Relaxed crystal structures

CsNa2AuS2 (Pnnm), relaxed in r2SCAN+rVV10:
{"group": "Pnnm", "cell": {"a": 7.041, "b": 10.485, "c": 4.797}, "sites": [["Cs", "2a", 0, 0, 0], ["Na", "4g", 0.4632, 0.2033, 0], ["Au", "2c", 0, 0.5, 0], ["S", "4g", 0.2082, 0.6695, 0]]}
